Relaxed structures: P6/mmm NbB2(0001) on Pm-3m SrTiO3(100)

9 cells of NbB2(0001) on 5 of SrTiO3(100), with [1-100] along [011]; the film is strained by +2.8% and −1.1% in the plane and −0.6% along its normal. The learned potential PET-MAD placed the film on the substrate, for up to three pairs of terminations. DFT then relaxed up to 6 Å on each side of the interface, with the rest of the substrate held and the rest of the film rigid, and the same atoms of each slab alone.

The interface (72 B, 36 Nb, 75 O, 25 Sr and 25 Ti atoms), relaxed in r2SCAN+rVV10:
233
Lattice="3.902 3.902 0 -11.7059 7.804 0 0 0 44.8" pbc="T T F"
O -1.954 1.948 6.787
O 1.948 1.948 6.787
O -5.856 5.85 6.787
O -1.954 5.85 6.787
O -5.856 9.752 6.787
Sr -3.898 3.904 6.996
Sr 0.004 3.904 6.996
Sr -11.702 7.806 6.996
Sr -7.8 7.806 6.996
Sr -3.898 7.806 6.996
O -0.001 1.949 8.733
Ti -1.95 1.952 8.688
Ti 1.952 1.952 8.688
O -1.952 3.9 8.733
O 1.95 3.9 8.733
O -7.805 5.851 8.733
Ti -5.852 5.854 8.688
O -3.903 5.851 8.733
Ti -1.95 5.854 8.688
O -0.001 5.851 8.733
O -9.756 7.802 8.733
O -5.854 7.802 8.733
O -1.952 7.802 8.733
O -7.805 9.753 8.733
Ti -5.852 9.756 8.688
Sr 0.002 0.001 10.741
O -1.952 1.949 10.699
O 1.95 1.949 10.699
Sr -3.9 3.903 10.741
Sr 0.002 3.903 10.741
O -5.854 5.851 10.699
O -1.952 5.851 10.699
Sr -7.802 7.805 10.741
Sr -3.9 7.805 10.741
O -5.854 9.753 10.699
Ti -1.951 1.951 12.634
O 0 1.951 12.634
Ti 1.951 1.951 12.634
O -5.853 3.902 12.634
O -1.951 3.902 12.634
O 1.951 3.902 12.634
O -7.804 5.853 12.634
Ti -5.853 5.853 12.634
O -3.902 5.853 12.634
Ti -1.951 5.853 12.634
O 0 5.853 12.634
O -9.755 7.804 12.634
O -5.853 7.804 12.634
O -7.804 9.755 12.634
Ti -5.853 9.755 12.634
Sr 0 0 14.585
O -1.951 1.951 14.585
O 1.951 1.951 14.585
Sr -3.902 3.902 14.585
Sr 0 3.902 14.585
O -5.853 5.853 14.585
O -1.951 5.853 14.585
Sr -7.804 7.804 14.585
Sr -3.902 7.804 14.585
O -5.853 9.755 14.585
Ti -1.951 1.951 16.536
O 0 1.951 16.536
Ti 1.951 1.951 16.536
O -5.853 3.902 16.536
O -1.951 3.902 16.536
O 1.951 3.902 16.536
O -7.804 5.853 16.536
Ti -5.853 5.853 16.536
O -3.902 5.853 16.536
Ti -1.951 5.853 16.536
O 0 5.853 16.536
O -9.755 7.804 16.536
O -5.853 7.804 16.536
O -7.804 9.755 16.536
Ti -5.853 9.755 16.536
Sr 0 0 18.487
O -1.951 1.951 18.487
O 1.951 1.951 18.487
Sr -3.902 3.902 18.487
Sr 0 3.902 18.487
O -5.853 5.853 18.487
O -1.951 5.853 18.487
Sr -7.804 7.804 18.487
Sr -3.902 7.804 18.487
O -5.853 9.755 18.487
Ti -1.954 1.953 20.415
Ti 1.955 1.954 20.409
O -1.949 3.9 20.437
Ti -1.958 5.847 20.422
Ti -5.851 5.85 20.413
O -3.906 5.856 20.434
O -9.727 7.812 20.438
O -7.797 9.784 20.438
Ti -5.85 9.761 20.412
O 0.003 1.94 20.46
O 1.933 3.911 20.464
O -7.795 5.837 20.466
O -0.012 5.862 20.486
O -5.865 7.808 20.462
O -1.945 7.794 20.485
Sr -0.008 3.895 22.335
Sr -11.686 7.811 22.325
Sr -7.799 7.827 22.326
Sr -3.911 7.798 22.334
O -1.948 1.997 22.405
Sr -3.904 3.898 22.363
O -2.039 5.772 22.447
O -5.803 5.856 22.406
O -9.717 9.755 22.396
O -5.856 9.797 22.396
Ti -1.922 1.892 24.316
Ti -5.917 5.883 24.312
Ti -9.744 9.753 24.308
Ti -5.859 9.77 24.313
O -0.014 2.303 24.407
O 2.277 3.878 24.432
O 0.023 5.763 24.407
Ti -1.906 5.897 24.375
O -7.828 6.176 24.43
O -5.514 7.792 24.409
O -2.037 7.83 24.407
O -10.108 7.876 24.451
O -7.739 9.405 24.451
O -2.04 3.896 24.773
O -3.917 5.787 24.801
Nb -0.687 2.761 26.517
Nb -5.035 7.109 26.514
Nb 2.29 3.658 26.588
Nb -5.922 4.02 26.609
Nb -2.924 4.882 26.584
Nb 0.121 5.782 26.601
Nb -8.046 6.187 26.584
Nb -10.253 8.291 26.604
Nb -7.311 9.254 26.602
B -0.289 1.004 28.097
B -2.01 1.458 28.118
B 1.016 2.309 28.107
B -2.466 3.151 28.106
B -4.2 3.602 28.122
B 0.571 4.042 28.103
B -1.146 4.476 28.109
B -4.651 5.334 28.109
B -6.344 5.792 28.117
B -1.611 6.188 28.133
B -9.843 6.612 28.125
B -3.322 6.655 28.111
B -6.796 7.511 28.097
B -8.531 7.925 28.117
B -3.759 8.37 28.104
B -5.492 8.817 28.106
B -8.992 9.663 28.125
B -7.679 10.977 28.119
Nb -0.726 2.74 29.787
Nb 2.303 3.608 29.796
Nb -5.929 4.038 29.799
Nb -2.9 4.901 29.772
Nb 0.141 5.775 29.795
Nb -8.096 6.203 29.793
Nb -5.062 7.074 29.787
Nb -10.267 8.372 29.802
Nb -7.235 9.238 29.8
B -0.298 1 31.432
B -2.026 1.439 31.433
B 1.009 2.306 31.433
B -2.466 3.168 31.432
B -4.194 3.606 31.433
B 0.569 4.035 31.432
B -1.159 4.473 31.433
B -4.633 5.336 31.432
B -6.361 5.774 31.433
B -1.598 6.203 31.432
B -9.836 6.637 31.432
B -3.327 6.641 31.433
B -6.801 7.504 31.432
B -8.529 7.942 31.433
B -3.766 8.371 31.432
B -5.494 8.809 31.433
B -8.969 9.671 31.432
B -7.662 10.977 31.433
Nb -0.728 2.737 33.082
Nb 2.307 3.604 33.082
Nb -5.931 4.038 33.082
Nb -2.896 4.905 33.082
Nb 0.139 5.772 33.082
Nb -8.099 6.205 33.082
Nb -5.064 7.073 33.082
Nb -10.266 8.373 33.082
Nb -7.231 9.24 33.082
B -0.298 0.998 34.731
B -2.027 1.437 34.731
B 1.008 2.304 34.731
B -2.466 3.166 34.731
B -4.195 3.605 34.731
B 0.569 4.033 34.731
B -1.16 4.472 34.731
B -4.634 5.333 34.731
B -6.363 5.773 34.731
B -1.599 6.2 34.731
B -9.836 6.634 34.731
B -3.328 6.64 34.731
B -6.802 7.501 34.731
B -8.531 7.94 34.731
B -3.767 8.368 34.731
B -5.496 8.807 34.731
B -8.969 9.669 34.731
B -7.663 10.975 34.731
Nb -0.73 2.733 36.395
Nb 2.305 3.6 36.395
Nb -5.933 4.034 36.395
Nb -2.898 4.901 36.395
Nb 0.137 5.768 36.395
Nb -8.1 6.201 36.395
Nb -5.065 7.068 36.395
Nb -10.268 8.369 36.395
Nb -7.233 9.236 36.395
B -0.302 0.993 38.015
B -2.024 1.439 38.013
B 1.011 2.306 38.013
B -2.47 3.16 38.015
B -4.192 3.606 38.013
B 0.565 4.027 38.015
B -1.157 4.474 38.013
B -4.638 5.328 38.015
B -6.359 5.774 38.013
B -1.603 6.195 38.015
B -9.84 6.629 38.015
B -3.325 6.641 38.013
B -6.805 7.496 38.015
B -8.527 7.942 38.013
B -3.77 8.363 38.015
B -5.492 8.809 38.013
B -8.973 9.664 38.015
B -7.66 10.977 38.013

The strained slab of P6/mmm NbB2(0001) alone (72 B and 36 Nb atoms), relaxed in r2SCAN+rVV10:
108
Lattice="3.902 3.902 0 -11.7059 7.804 0 0 0 25.6" pbc="T T F"
Nb -0.727 2.745 7.125
Nb 2.308 3.612 7.125
Nb -5.93 4.046 7.125
Nb -2.895 4.913 7.125
Nb 0.14 5.78 7.125
Nb -8.098 6.213 7.125
Nb -5.063 7.081 7.125
Nb -10.265 8.381 7.125
Nb -7.23 9.248 7.125
B -0.299 1.005 8.597
B -2.022 1.45 8.597
B 1.013 2.317 8.597
B -2.467 3.173 8.597
B -4.19 3.618 8.597
B 0.568 4.04 8.597
B -1.155 4.485 8.597
B -4.635 5.341 8.597
B -6.357 5.786 8.597
B -1.6 6.208 8.597
B -9.838 6.642 8.597
B -3.323 6.653 8.597
B -6.803 7.509 8.597
B -8.525 7.953 8.597
B -3.768 8.376 8.597
B -5.49 8.82 8.597
B -8.97 9.676 8.597
B -7.658 10.988 8.597
Nb -0.727 2.745 10.27
Nb 2.308 3.612 10.27
Nb -5.93 4.046 10.27
Nb -2.895 4.913 10.27
Nb 0.14 5.78 10.27
Nb -8.098 6.214 10.27
Nb -5.063 7.081 10.27
Nb -10.265 8.382 10.27
Nb -7.231 9.249 10.27
B -0.297 1.009 11.922
B -2.025 1.447 11.922
B 1.01 2.314 11.922
B -2.464 3.176 11.922
B -4.192 3.615 11.922
B 0.571 4.044 11.922
B -1.158 4.482 11.922
B -4.632 5.344 11.922
B -6.36 5.782 11.922
B -1.597 6.211 11.922
B -9.835 6.645 11.922
B -3.325 6.649 11.922
B -6.8 7.512 11.922
B -8.528 7.95 11.922
B -3.765 8.379 11.922
B -5.493 8.817 11.922
B -8.968 9.68 11.922
B -7.661 10.985 11.922
Nb -0.727 2.745 13.572
Nb 2.308 3.612 13.572
Nb -5.93 4.046 13.572
Nb -2.895 4.913 13.572
Nb 0.14 5.78 13.572
Nb -8.097 6.214 13.572
Nb -5.062 7.081 13.572
Nb -10.265 8.381 13.572
Nb -7.23 9.248 13.572
B -0.297 1.006 15.221
B -2.026 1.445 15.221
B 1.009 2.312 15.221
B -2.465 3.174 15.221
B -4.194 3.613 15.221
B 0.57 4.041 15.221
B -1.159 4.48 15.221
B -4.633 5.341 15.221
B -6.362 5.781 15.221
B -1.598 6.209 15.221
B -9.835 6.642 15.221
B -3.327 6.648 15.221
B -6.8 7.509 15.221
B -8.529 7.949 15.221
B -3.766 8.376 15.221
B -5.494 8.816 15.221
B -8.968 9.677 15.221
B -7.662 10.983 15.221
Nb -0.729 2.741 16.884
Nb 2.306 3.608 16.884
Nb -5.931 4.042 16.884
Nb -2.897 4.909 16.884
Nb 0.138 5.776 16.884
Nb -8.099 6.209 16.884
Nb -5.064 7.077 16.884
Nb -10.267 8.377 16.884
Nb -7.232 9.244 16.884
B -0.301 1.001 18.504
B -2.023 1.447 18.503
B 1.012 2.314 18.503
B -2.469 3.169 18.504
B -4.19 3.615 18.503
B 0.566 4.036 18.504
B -1.155 4.482 18.503
B -4.636 5.336 18.504
B -6.358 5.782 18.503
B -1.601 6.204 18.504
B -9.839 6.637 18.504
B -3.323 6.65 18.503
B -6.804 7.504 18.504
B -8.526 7.95 18.503
B -3.769 8.371 18.504
B -5.491 8.817 18.503
B -8.972 9.672 18.504
B -7.659 10.985 18.503
